Relaxed structures from a DFT study of these cases:
- an O vacancy with added 2 H near the interface of amorphous HfO2 on amorphous SiO2
- an O vacancy near the interface of amorphous HfO2 on amorphous SiO2

They can include metastable forms and reference structures, such as a clean host or a free molecule. Learned potentials proposed many of the starting structures, and made any amorphous part.

A periodic cell (H2Hf40O149Si35, charge +1, net moment 1 μB), relaxed in HSE06:
226
Lattice="11 0 0 0 11 0 0 0 24.3671" pbc="T T T"
O 7.027 3.711 0.075
Hf 8.046 7.376 0.121
Si 7.982 2.397 0.186
Hf 3.309 10.78 0.221
O 1.203 3.283 0.549
O 0.791 8.741 0.495
O 7.023 1.283 0.941
Hf 4.346 7.624 0.885
O 9.303 2.832 1.066
Hf 10.614 4.647 1.123
O 6.259 8.034 1.214
O 1.622 0.282 1.265
Hf 10.815 10.378 1.288
O 9.041 8.747 1.373
O 8.741 5.853 1.467
Hf 7.265 10.106 1.463
O 3.982 0.91 1.867
O 3.418 9.288 1.875
O 9.044 0.166 1.952
Hf 2.228 2.122 2.055
O 0.676 5.896 2.265
O 4.2 3.405 2.518
O 3.471 6.722 2.465
Hf 5.663 1.977 2.686
O 0.199 1.5 2.933
O 0.226 9.152 2.941
O 5.831 10.812 2.915
O 7.39 3.037 2.968
Hf 9.259 1.904 3.073
O 9.841 4.15 3.205
Hf 7.928 4.985 3.172
Hf 1.668 7.669 3.192
O 7.561 9.182 3.285
O 1.584 3.516 3.4
Hf 9.36 8.332 3.376
Hf 3.723 10.48 3.49
O 6.009 5.533 3.609
Hf 4.027 5.106 3.665
O 2.558 1.037 3.919
O 8.193 0.624 4.343
Hf 0.418 5.028 4.282
O 8.363 6.709 4.291
O 10.95 7.149 4.368
O 2.758 8.784 4.468
O 5.369 1.703 4.626
O 2.222 6.009 4.584
Hf 6.678 10.15 4.821
Hf 1.119 2.01 4.959
O 9.999 2.341 5.16
O 4.685 10.193 5.207
O 3.888 3.911 5.329
O 9.307 9.128 5.279
O 7.671 4.466 5.416
O 6.175 8.225 5.436
O 4.532 6.314 5.554
Hf 6.59 6.279 5.609
O 0.282 0.201 5.663
O 1.263 3.9 5.81
O 10.2 5.339 5.957
Hf 9.198 0.397 6.068
Hf 4.151 8.382 6.115
Hf 9.846 7.338 6.152
Hf 4.444 2.209 6.317
Hf 9.12 3.666 6.526
O 2.421 1.656 6.612
Hf 2.743 5.159 6.566
O 7.309 10.702 6.673
O 8.092 6.819 7.05
O 8.384 1.891 7.16
O 0.416 8.076 7.171
Hf 0.825 10.123 7.197
O 3.152 7.02 7.403
O 2.759 9.686 7.373
O 4.884 0.571 7.526
O 5.894 2.898 7.587
O 9.817 10.344 7.753
O 3.405 3.713 7.947
O 5.085 8.733 7.897
O 1.211 5.562 8.03
O 0.032 3.07 8.053
O 5.812 5.786 8.128
Hf 6.765 1.008 8.204
O 8.892 4.368 8.4
Hf 1.838 2.262 8.492
O 0.886 0.469 8.684
Hf 1.726 7.444 8.748
Hf 7.764 6.024 8.905
Hf 4.031 10.346 8.934
Hf 5.107 4.013 9.232
Hf 10.833 4.655 9.274
Hf 4.934 7.379 9.364
O 3.324 1.278 9.505
O 8.422 1.109 9.644
O 9.657 6.441 9.648
O 0.468 8.96 9.637
O 6.111 10.45 9.562
O 3.22 8.49 9.675
Hf 10.086 10.85 9.719
O 3.812 5.802 9.933
O 6.97 7.583 9.864
O 5.96 2.201 10.049
O 6.926 4.582 10.15
O 1.386 3.584 10.307
O 1.119 6.345 10.487
Hf 7.955 2.864 10.624
O 9.084 9.276 10.685
O 9.811 3.689 10.9
Hf 10.509 7.783 10.879
O 3.992 3.653 11.009
Hf 7.052 9.389 10.971
O 10.823 0.936 11.133
O 3.908 10.59 11.247
O 5.156 8.358 11.305
Hf 4.172 1.678 11.391
Hf 2.606 5.095 11.446
Hf 0.276 2.643 11.906
H 6.041 5.692 12.131
H 8.985 6.648 12.226
Si 4.184 9.32 12.199
O 7.321 10.895 12.176
O 2.355 1.891 12.351
O 7.811 2.434 12.484
O 0.241 7.803 12.662
O 5.397 1.554 12.91
O 1.002 4.383 12.986
O 3.472 5.913 13.024
O 7.299 8.221 13.022
O 2.911 8.72 12.993
Si 6.955 1.179 13.076
O 5.205 9.75 13.415
Si 8.402 7.122 13.516
O 0.312 1.947 13.784
Si 1.827 1.43 13.851
O 1.898 10.852 13.981
Si 0.062 7.592 14.24
Si 6.148 8.689 14.165
O 9.634 4.168 14.274
O 7.724 5.884 14.262
Si 4.324 6.046 14.382
O 5.36 7.318 14.402
Si 2.313 9.372 14.371
Si 0.236 4.551 14.453
O 9.468 7.847 14.473
O 7.39 0.909 14.602
O 5.074 4.622 14.611
O 0.407 6.126 14.747
O 2.792 2.129 14.912
O 1.018 8.637 14.974
Si 8.411 4.731 15.198
O 7.035 9.388 15.318
O 3.416 9.367 15.541
O 7.213 3.79 15.76
O 0.699 3.856 15.826
O 3.482 6.303 15.756
Si 7.656 10.857 15.772
Si 5.596 3.905 15.977
O 9.212 10.931 16.237
O 4.939 2.452 16.271
Si 3.393 2 16.404
O 9.152 5.396 16.456
O 0.315 1.434 16.872
O 3.102 0.526 16.958
Si 3.375 9.955 17.046
O 6.856 0.277 17.097
Si 0.898 2.945 17.14
O 5.063 4.814 17.222
Si 4.207 6.201 17.212
O 2.501 2.937 17.377
Si 10.004 0.669 17.457
O 5.325 7.34 17.459
O 4.791 9.826 17.718
Si 8.946 5.716 18.017
O 2.379 9.075 17.954
O 9.158 1.827 18.242
O 7.622 6.545 18.213
Si 6.179 10.366 18.222
O 3.096 6.483 18.35
O 0.171 3.472 18.491
O 10.2 6.577 18.519
Si 6.45 7.519 18.605
O 7.026 9.032 18.57
O 10.349 10.573 18.595
O 8.734 4.35 18.833
Si 2.606 7.885 19.038
Si 9.703 3.102 19.091
O 5.967 0.257 19.526
O 1.221 7.622 19.751
Si 10.683 7.25 19.894
O 5.913 7.119 20.079
Si 9.89 10.214 20.109
O 3.657 8.385 20.179
O 9.879 8.611 20.252
O 8.418 10.776 20.453
Si 7.015 0.523 20.703
O 9.682 2.848 20.702
O 7.202 2.109 20.805
O 10.485 6.177 21.096
Si 4.726 7.565 21.082
O 10.93 10.918 21.136
Si 8.356 2.86 21.64
O 3.936 6.296 21.692
O 7.821 4.333 22.012
O 6.324 10.993 22.051
O 5.402 8.51 22.236
Si 0.454 0.359 22.587
O 1.022 1.892 22.565
Si 10.681 6.601 22.646
O 1.048 7.528 22.584
O 5.209 4.245 22.655
O 2.608 4.133 22.777
Si 3.887 5.163 22.862
O 1.751 10.309 22.921
Si 6.127 9.738 23.007
O 8.525 2.056 23.054
Si 6.692 4.644 23.14
O 9.44 7.465 23.142
Si 1.981 2.824 23.498
Si 1.606 8.704 23.498
O 6.784 6.175 23.553
O 10.805 5.362 23.686
O 10.461 0.061 23.794
O 3.19 8.644 23.843
O 7.501 9.352 23.774
O 3.095 1.817 24.114
O 3.946 5.948 24.265
O 5.263 10.259 24.297

A periodic cell (H2Hf40O149Si35, charge -1, net moment 1 μB), relaxed in HSE06:
226
Lattice="11 0 0 0 11 0 0 0 24.3671" pbc="T T T"
O 7.034 3.674 0.087
Si 8.002 2.361 0.192
Hf 8.072 7.356 0.195
Hf 3.341 10.776 0.2
O 1.243 3.256 0.548
O 0.792 8.76 0.544
O 7.032 1.238 0.905
Hf 4.351 7.629 0.907
O 9.329 2.797 1.056
Hf 10.627 4.62 1.15
O 1.672 0.271 1.253
O 6.273 8.027 1.258
O 8.767 5.742 1.381
Hf 10.852 10.409 1.396
O 9.035 8.68 1.484
Hf 7.306 10.078 1.521
O 3.998 0.912 1.839
O 3.495 9.307 1.843
O 9.042 0.158 1.98
Hf 2.24 2.111 2.076
O 0.651 5.886 2.307
O 4.157 3.379 2.5
O 3.442 6.73 2.458
Hf 5.66 1.961 2.663
O 0.201 1.398 2.876
O 7.405 2.97 2.918
O 5.855 10.825 2.903
O 0.241 9.136 3.014
Hf 9.291 1.894 3.111
Hf 7.904 4.928 3.092
O 9.836 4.129 3.202
Hf 1.642 7.619 3.268
O 1.525 3.479 3.399
O 7.62 9.248 3.384
O 5.982 5.501 3.465
Hf 3.728 10.471 3.481
Hf 4.027 5.098 3.646
Hf 9.393 8.327 3.557
O 2.575 1.045 3.908
O 8.293 6.676 4.121
Hf 0.394 5.012 4.349
O 8.262 0.626 4.397
O 2.796 8.787 4.433
O 10.96 7.109 4.49
O 5.433 1.715 4.612
O 2.237 5.993 4.59
Hf 6.677 10.229 4.859
Hf 1.169 2.03 5.006
O 10.054 2.379 5.153
O 4.689 10.242 5.184
O 3.927 3.916 5.291
O 7.636 4.447 5.299
O 6.169 8.289 5.378
O 4.592 6.317 5.543
Hf 6.659 6.357 5.471
O 9.37 9.032 5.464
O 0.346 0.205 5.655
O 1.324 3.923 5.816
O 10.165 5.299 6.011
Hf 9.286 0.338 6.115
Hf 4.174 8.421 6.128
Hf 4.519 2.253 6.322
Hf 9.016 3.658 6.503
Hf 9.947 7.272 6.51
O 2.495 1.699 6.593
Hf 2.828 5.197 6.593
O 7.385 10.654 6.712
O 7.956 6.766 6.994
O 0.715 8.114 7.121
O 8.463 1.837 7.162
O 2.935 9.863 7.176
Hf 0.983 10.119 7.171
O 4.984 0.627 7.476
O 3.233 7.055 7.471
O 6.045 2.909 7.556
O 9.957 10.341 7.774
O 3.532 3.72 7.912
O 5.128 8.794 7.874
O 0.065 3.016 8.028
O 1.345 5.477 8.008
Hf 6.855 0.978 8.22
O 8.86 4.328 8.377
O 5.719 5.771 8.373
Hf 1.874 2.295 8.486
O 9.979 6.736 8.566
O 1.089 0.41 8.712
Hf 1.726 7.352 8.902
Hf 4.041 10.435 8.874
Hf 7.889 6.101 9.016
Hf 5.267 3.954 9.186
Hf 10.793 4.675 9.183
Hf 4.848 7.428 9.304
O 3.448 1.387 9.477
O 3.136 8.707 9.549
O 6.085 10.495 9.556
O 8.486 1.031 9.658
O 0.38 8.844 9.677
O 6.838 7.661 9.803
Hf 10.212 10.693 9.76
O 6.042 2.172 10.049
O 3.37 6.18 10.024
O 7.025 4.548 10.197
O 1.448 3.533 10.27
H 9.296 5.738 10.465
O 0.844 6.15 10.451
Hf 8.034 2.812 10.615
O 8.994 9.265 10.623
Hf 10.174 7.51 10.659
O 9.899 3.525 10.804
O 4.064 3.791 10.914
Hf 7.001 9.388 10.933
O 10.947 0.816 11.155
O 5.053 8.414 11.281
O 3.9 10.707 11.285
Hf 4.232 1.773 11.364
Hf 2.517 5.086 11.424
Hf 0.336 2.573 11.835
H 8.754 6.521 12.211
Si 4.114 9.389 12.177
O 7.243 10.847 12.229
O 2.436 2.001 12.361
O 7.904 2.37 12.485
O 10.98 7.703 12.463
O 5.437 1.65 12.911
O 2.818 8.746 12.914
O 0.911 4.368 12.953
O 7.161 8.187 13.015
Si 6.97 1.179 13.076
O 3.399 5.857 13.058
Si 8.262 7.074 13.489
O 5.08 9.756 13.466
Si 1.879 1.498 13.836
O 0.345 1.924 13.752
Si 10.925 7.6 14.046
O 2.05 10.932 13.983
Si 6.047 8.684 14.162
O 9.557 4.199 14.289
O 7.593 5.881 14.332
Si 2.225 9.388 14.291
Si 0.165 4.593 14.405
Si 4.245 6.021 14.405
O 5.253 7.318 14.437
O 9.348 7.813 14.415
O 7.373 0.917 14.621
O 5.028 4.614 14.666
O 0.351 6.178 14.656
O 0.831 8.735 14.726
O 2.784 2.237 14.925
Si 8.345 4.748 15.227
O 6.953 9.387 15.314
O 3.224 9.255 15.555
O 7.17 3.792 15.831
O 0.649 3.909 15.794
O 3.41 6.261 15.795
Si 7.604 10.839 15.77
Si 5.551 3.905 16.028
O 9.157 10.888 16.268
Si 3.336 2.015 16.417
O 4.891 2.454 16.354
O 9.123 5.405 16.474
O 0.228 1.47 16.829
O 3.013 0.515 16.888
Si 3.284 9.941 17.011
O 6.817 0.28 17.101
Si 0.821 2.978 17.094
Si 4.15 6.196 17.236
O 5.018 4.817 17.278
Si 9.948 0.681 17.45
O 2.416 2.928 17.393
O 5.266 7.342 17.473
O 4.732 9.854 17.631
Si 8.914 5.736 18.027
O 2.34 9.105 18.016
O 9.085 1.84 18.22
O 7.607 6.602 18.196
Si 6.1 10.38 18.206
O 0.084 3.502 18.447
O 3.049 6.498 18.383
O 10.178 6.569 18.555
Si 6.4 7.522 18.607
O 6.93 9.048 18.593
O 10.357 10.632 18.618
O 8.659 4.373 18.843
Si 9.63 3.116 19.068
Si 2.581 7.901 19.08
O 5.893 0.27 19.518
O 1.197 7.64 19.797
Si 10.657 7.26 19.925
O 5.888 7.085 20.078
Si 9.863 10.237 20.114
O 3.656 8.384 20.207
O 9.847 8.63 20.236
O 8.375 10.79 20.386
Si 6.969 0.515 20.683
O 9.63 2.844 20.675
O 7.154 2.1 20.818
O 10.465 6.193 21.127
Si 4.723 7.546 21.104
O 10.855 10.917 21.197
Si 8.323 2.849 21.642
O 3.925 6.276 21.697
O 7.8 4.323 22.023
O 6.335 10.937 22.033
O 5.431 8.471 22.247
Si 0.421 0.347 22.643
O 0.992 1.881 22.578
O 1.038 7.529 22.623
O 5.209 4.244 22.684
Si 10.684 6.587 22.688
O 2.608 4.115 22.766
Si 3.879 5.153 22.881
O 1.723 10.295 22.926
O 8.527 2.041 23.041
Si 6.163 9.701 23.023
Si 6.694 4.638 23.178
O 9.442 7.444 23.186
Si 1.993 2.796 23.49
Si 1.592 8.706 23.543
O 6.786 6.163 23.604
O 10.842 5.335 23.697
O 3.185 8.634 23.841
O 7.532 9.327 23.798
O 10.463 0.06 23.875
O 3.133 1.779 24.022
O 3.928 5.946 24.274
O 5.278 10.23 24.28

A periodic cell (H2Hf40O149Si35, charge -1, net moment 1 μB), relaxed in HSE06:
226
Lattice="11 0 0 0 11 0 0 0 24.3671" pbc="T T T"
O 7.019 3.676 0.077
Si 7.984 2.366 0.197
Hf 8.048 7.353 0.203
Hf 3.332 10.782 0.213
O 1.214 3.273 0.553
O 0.796 8.771 0.574
O 7.019 1.251 0.927
Hf 4.33 7.626 0.906
O 9.304 2.803 1.07
Hf 10.594 4.623 1.168
O 6.248 8.021 1.244
O 1.666 0.282 1.268
O 8.731 5.773 1.449
Hf 10.842 10.43 1.422
O 9.013 8.689 1.478
Hf 7.284 10.082 1.52
O 4.002 0.919 1.847
O 3.492 9.319 1.846
O 9.017 0.155 1.987
Hf 2.246 2.126 2.064
O 0.635 5.889 2.306
O 4.15 3.391 2.507
O 3.428 6.732 2.461
Hf 5.652 1.972 2.696
O 0.165 1.385 2.883
O 5.842 10.824 2.928
O 7.387 3 2.958
O 0.209 9.139 3.023
Hf 9.253 1.895 3.118
O 9.823 4.127 3.22
Hf 7.898 4.961 3.189
Hf 1.614 7.629 3.26
O 1.499 3.474 3.388
O 7.566 9.2 3.364
Hf 9.35 8.312 3.54
Hf 3.728 10.481 3.484
O 5.978 5.501 3.557
Hf 4.021 5.111 3.658
O 2.556 1.043 3.896
Hf 0.384 5.01 4.346
O 8.298 6.675 4.251
O 8.212 0.613 4.383
O 2.779 8.791 4.43
O 10.937 7.112 4.472
O 5.383 1.72 4.631
O 2.212 5.994 4.587
Hf 6.663 10.17 4.873
Hf 1.141 2.014 4.982
O 10.021 2.363 5.162
O 4.676 10.226 5.203
O 3.906 3.905 5.291
O 7.651 4.447 5.399
O 6.141 8.233 5.417
O 9.32 9.066 5.421
O 4.527 6.311 5.545
O 0.301 0.205 5.64
Hf 6.605 6.289 5.644
O 1.307 3.904 5.805
O 10.176 5.307 6.021
Hf 9.231 0.347 6.101
Hf 4.141 8.41 6.115
Hf 4.486 2.248 6.354
Hf 9.925 7.288 6.447
O 2.448 1.668 6.594
Hf 9.076 3.648 6.568
Hf 2.814 5.181 6.572
O 7.334 10.676 6.714
O 8.006 6.843 7.037
O 0.685 8.153 7.035
O 8.422 1.85 7.17
Hf 0.918 10.17 7.184
O 2.861 9.81 7.268
O 4.932 0.613 7.514
O 3.231 7.042 7.461
O 5.98 2.927 7.585
O 9.895 10.336 7.754
O 3.496 3.699 7.907
O 5.105 8.805 7.863
O 0.036 3.075 8.014
O 1.353 5.489 7.99
O 5.836 5.792 8.142
Hf 6.8 1.017 8.235
O 8.86 4.333 8.448
Hf 1.852 2.303 8.478
O 10.059 6.74 8.556
O 0.96 0.487 8.702
Hf 1.667 7.42 8.754
Hf 4.031 10.374 8.905
Hf 7.942 6.137 9.002
Hf 5.198 4.068 9.228
Hf 10.832 4.71 9.214
Hf 4.892 7.379 9.255
O 3.37 1.317 9.476
O 3.159 8.539 9.597
O 0.39 8.919 9.595
O 6.081 10.503 9.585
O 8.457 1.095 9.657
Hf 10.143 10.763 9.743
O 6.862 7.668 9.759
O 3.777 5.826 9.941
O 6.007 2.228 10.034
O 6.967 4.641 10.196
O 1.443 3.553 10.261
O 1.024 6.232 10.409
H 9.397 5.781 10.482
Hf 8.008 2.894 10.586
Hf 10.248 7.567 10.636
O 9.004 9.269 10.602
O 9.901 3.54 10.825
Hf 7.008 9.369 10.941
O 4.042 3.671 10.997
O 10.903 0.81 11.178
O 3.873 10.613 11.238
Hf 4.233 1.694 11.342
O 5.082 8.35 11.264
Hf 2.597 5.064 11.392
Hf 0.339 2.564 11.84
Si 4.122 9.313 12.149
H 8.8 6.495 12.212
O 7.307 10.835 12.216
O 2.421 1.92 12.335
O 7.858 2.398 12.444
O 0.006 7.713 12.456
O 5.432 1.561 12.893
O 0.951 4.342 12.949
O 2.837 8.695 12.924
Si 6.986 1.167 13.048
O 3.439 5.86 13.025
O 7.191 8.164 12.998
O 5.106 9.722 13.413
Si 8.29 7.049 13.478
Si 1.877 1.457 13.821
O 0.348 1.91 13.753
Si 10.946 7.582 14.04
O 2.04 10.891 13.985
Si 6.073 8.668 14.137
O 9.577 4.178 14.283
O 7.614 5.864 14.329
Si 2.248 9.353 14.295
Si 0.189 4.565 14.394
Si 4.272 6.011 14.385
O 5.283 7.303 14.426
O 9.371 7.796 14.407
O 7.41 0.922 14.595
O 5.045 4.599 14.645
O 0.367 6.153 14.632
O 0.862 8.693 14.744
O 2.79 2.205 14.901
Si 8.364 4.729 15.223
O 6.967 9.389 15.284
O 3.263 9.238 15.55
Si 7.612 10.842 15.748
O 7.183 3.776 15.821
O 0.663 3.895 15.793
O 3.428 6.252 15.769
Si 5.563 3.891 16.011
O 4.897 2.443 16.331
O 9.155 10.88 16.277
Si 3.343 1.997 16.395
O 9.136 5.386 16.474
O 0.231 1.455 16.828
O 3.026 0.496 16.871
Si 3.293 9.924 17.008
O 6.795 0.274 17.064
Si 0.831 2.961 17.092
Si 4.162 6.187 17.215
O 5.027 4.807 17.257
O 2.428 2.906 17.378
Si 9.954 0.67 17.454
O 5.277 7.333 17.458
O 4.726 9.838 17.661
Si 8.919 5.722 18.026
O 2.332 9.087 17.997
O 9.092 1.828 18.227
O 7.608 6.582 18.192
Si 6.109 10.373 18.189
O 0.097 3.483 18.448
O 3.057 6.488 18.36
O 10.177 6.56 18.561
Si 6.409 7.519 18.594
O 6.95 9.042 18.561
O 10.369 10.625 18.624
O 8.671 4.36 18.846
Si 9.641 3.104 19.074
Si 2.582 7.886 19.063
O 5.917 0.266 19.501
O 1.206 7.61 19.792
Si 10.663 7.248 19.93
O 5.893 7.1 20.07
Si 9.874 10.23 20.12
O 3.653 8.378 20.19
O 9.866 8.624 20.241
O 8.383 10.776 20.39
Si 6.98 0.506 20.677
O 9.638 2.837 20.682
O 7.164 2.091 20.814
O 10.46 6.192 21.14
Si 4.72 7.549 21.094
O 10.856 10.916 21.209
Si 8.325 2.843 21.645
O 3.923 6.277 21.687
O 7.794 4.317 22.015
O 6.332 10.932 22.021
O 5.416 8.474 22.244
O 0.986 1.885 22.587
O 1.014 7.538 22.646
Si 0.414 0.351 22.658
O 5.198 4.244 22.672
Si 10.659 6.597 22.701
O 2.594 4.123 22.766
Si 3.871 5.155 22.872
O 1.716 10.302 22.944
O 8.519 2.04 23.05
Si 6.15 9.704 23.019
Si 6.684 4.635 23.166
O 9.415 7.457 23.188
Si 1.972 2.813 23.501
O 6.783 6.159 23.59
Si 1.579 8.713 23.563
O 10.797 5.346 23.717
O 3.174 8.637 23.847
O 7.513 9.329 23.803
O 10.457 0.065 23.891
O 3.109 1.806 24.066
O 3.92 5.947 24.266
O 5.267 10.249 24.271

A periodic cell (H2Hf40O149Si35, charge -2), relaxed in HSE06:
226
Lattice="11 0 0 0 11 0 0 0 24.3671" pbc="T T T"
O 7.004 3.668 0.046
Si 7.98 2.369 0.182
Hf 8.015 7.353 0.21
Hf 3.317 10.786 0.227
O 1.179 3.29 0.558
O 0.792 8.767 0.606
O 7.02 1.249 0.901
Hf 4.295 7.608 0.921
O 9.282 2.808 1.078
Hf 10.54 4.632 1.18
O 6.208 8.022 1.225
O 1.642 0.286 1.283
Hf 10.821 10.435 1.443
O 8.678 5.775 1.471
O 8.987 8.685 1.478
Hf 7.268 10.096 1.522
O 3.513 9.339 1.839
O 3.979 0.928 1.857
O 8.994 0.154 2
Hf 2.218 2.14 2.074
O 0.577 5.902 2.318
O 4.106 3.397 2.515
O 3.38 6.734 2.475
Hf 5.618 1.982 2.717
O 0.129 1.392 2.886
O 5.834 10.839 2.937
O 7.357 2.996 2.972
O 0.16 9.14 3.037
Hf 9.213 1.895 3.141
O 9.782 4.128 3.231
Hf 7.854 4.97 3.248
Hf 1.559 7.627 3.275
O 7.519 9.17 3.348
O 1.464 3.487 3.394
Hf 3.708 10.494 3.49
O 5.925 5.473 3.615
Hf 9.305 8.295 3.554
Hf 3.96 5.106 3.692
O 2.517 1.047 3.899
O 8.276 6.663 4.278
O 8.178 0.592 4.392
Hf 0.328 5.017 4.366
O 2.728 8.815 4.413
O 10.898 7.122 4.499
O 5.306 1.74 4.631
O 2.152 6.003 4.601
Hf 6.646 10.106 4.891
Hf 1.098 2.017 4.987
O 9.978 2.366 5.171
O 4.663 10.205 5.192
O 3.833 3.904 5.311
O 7.632 4.441 5.444
O 6.09 8.179 5.42
O 9.247 9.059 5.428
O 0.244 0.204 5.62
O 4.437 6.305 5.566
Hf 6.519 6.233 5.748
O 1.247 3.907 5.812
O 10.133 5.321 6.047
Hf 9.18 0.343 6.125
Hf 4.073 8.4 6.113
Hf 4.428 2.247 6.374
Hf 9.871 7.29 6.484
O 2.385 1.657 6.6
Hf 9.077 3.636 6.627
Hf 2.743 5.187 6.612
O 7.295 10.656 6.724
O 7.969 6.856 7.046
O 0.608 8.168 7.078
O 8.363 1.85 7.172
O 2.815 9.809 7.244
Hf 0.886 10.184 7.162
O 4.878 0.606 7.505
O 3.165 7.047 7.501
O 5.919 2.916 7.593
O 5.035 8.819 7.82
O 9.869 10.326 7.763
O 3.425 3.688 7.916
O 10.987 3.072 8.009
O 1.262 5.52 7.995
O 5.807 5.767 8.031
Hf 6.749 0.994 8.257
Hf 1.797 2.284 8.502
O 8.818 4.333 8.5
O 0.934 0.464 8.698
O 9.951 6.721 8.667
Hf 1.568 7.457 8.821
Hf 3.994 10.37 8.908
Hf 7.858 6.15 9.008
Hf 5.146 4.052 9.243
Hf 4.807 7.373 9.202
Hf 10.808 4.709 9.269
O 3.329 1.296 9.49
O 6.762 7.749 9.543
O 8.412 1.076 9.649
O 3.115 8.544 9.597
O 6.018 10.491 9.572
O 0.352 8.902 9.687
Hf 10.146 10.664 9.774
O 3.81 5.76 9.925
O 5.965 2.214 10.033
O 6.903 4.642 10.165
O 1.42 3.525 10.264
O 1.058 6.213 10.436
Hf 7.989 2.874 10.559
O 8.977 9.209 10.602
H 9.728 5.582 10.722
H 8.398 6.859 10.69
O 9.896 3.412 10.804
Hf 10.179 7.441 10.872
Hf 7.001 9.309 10.924
O 4.011 3.629 11.019
O 10.902 0.749 11.19
O 5.063 8.289 11.231
O 3.882 10.575 11.265
Hf 4.234 1.652 11.354
Hf 2.589 5.044 11.409
Hf 0.336 2.499 11.857
O 7.295 10.863 12.101
Si 4.175 9.275 12.169
O 2.417 1.852 12.342
O 7.831 2.41 12.424
O 0.313 7.806 12.49
O 5.427 1.533 12.913
O 1.01 4.297 12.946
O 7.294 8.18 12.867
Si 6.991 1.146 13.006
O 3.46 5.889 12.987
O 2.929 8.675 13.004
Si 8.588 7.09 13.13
O 5.227 9.666 13.378
Si 1.895 1.412 13.84
O 0.366 1.869 13.778
O 7.804 5.889 13.99
O 2.055 10.854 14.048
Si 0.038 7.606 14.05
Si 6.228 8.597 14.056
O 9.66 4.134 14.313
Si 4.327 6.03 14.324
O 9.46 7.853 14.339
Si 0.249 4.561 14.393
O 5.41 7.249 14.359
Si 2.322 9.323 14.363
O 7.479 0.854 14.528
O 5.034 4.586 14.572
O 0.421 6.141 14.618
O 2.827 2.175 14.898
O 0.974 8.636 14.873
Si 8.402 4.846 15.063
O 7.082 9.316 15.234
O 3.379 9.26 15.592
O 7.225 3.883 15.685
O 3.512 6.316 15.72
Si 7.669 10.783 15.691
O 0.735 3.896 15.8
Si 5.616 3.924 15.929
O 4.976 2.47 16.279
O 9.194 10.863 16.275
Si 3.429 2.006 16.376
O 9.038 5.593 16.359
O 0.3 1.433 16.815
O 3.165 0.514 16.905
O 6.776 0.209 16.965
Si 3.356 9.934 17.05
Si 0.906 2.941 17.079
O 5.081 4.829 17.187
Si 4.26 6.236 17.155
Si 10.018 0.644 17.434
O 2.504 2.9 17.367
O 5.432 7.325 17.393
O 4.743 9.773 17.796
Si 8.949 5.74 17.947
O 2.328 9.129 18.008
O 9.153 1.784 18.225
Si 6.162 10.36 18.164
O 3.175 6.564 18.313
O 0.173 3.44 18.448
O 7.693 6.58 18.397
O 10.248 6.502 18.515
Si 6.469 7.537 18.612
O 7.031 9.054 18.56
O 10.443 10.603 18.607
O 8.727 4.311 18.655
Si 9.691 3.093 19.023
Si 2.607 7.909 19.047
O 6.013 0.311 19.439
O 1.245 7.532 19.759
Si 10.694 7.206 19.89
O 5.848 7.154 20.056
Si 9.931 10.208 20.096
O 3.612 8.415 20.227
O 9.919 8.6 20.195
O 8.449 10.77 20.375
Si 7.045 0.504 20.645
O 9.649 2.904 20.645
O 7.209 2.087 20.807
O 10.459 6.186 21.129
Si 4.69 7.574 21.101
O 10.894 10.89 21.208
Si 8.35 2.873 21.626
O 3.907 6.288 21.69
O 7.778 4.334 21.988
O 6.37 10.906 21.965
O 5.396 8.481 22.258
O 0.966 1.881 22.6
O 5.179 4.245 22.65
Si 0.408 0.342 22.669
Si 10.618 6.607 22.694
O 0.969 7.558 22.656
O 2.572 4.123 22.764
Si 3.852 5.155 22.866
O 8.557 2.078 23.036
Si 6.14 9.721 23.004
O 1.714 10.302 22.974
Si 6.667 4.636 23.145
O 9.362 7.458 23.166
Si 1.944 2.822 23.515
O 6.759 6.155 23.583
Si 1.561 8.709 23.586
O 10.748 5.364 23.725
O 7.485 9.339 23.815
O 10.44 0.044 23.892
O 3.156 8.618 23.859
O 3.079 1.822 24.089
O 5.241 10.315 24.216
O 3.9 5.93 24.269
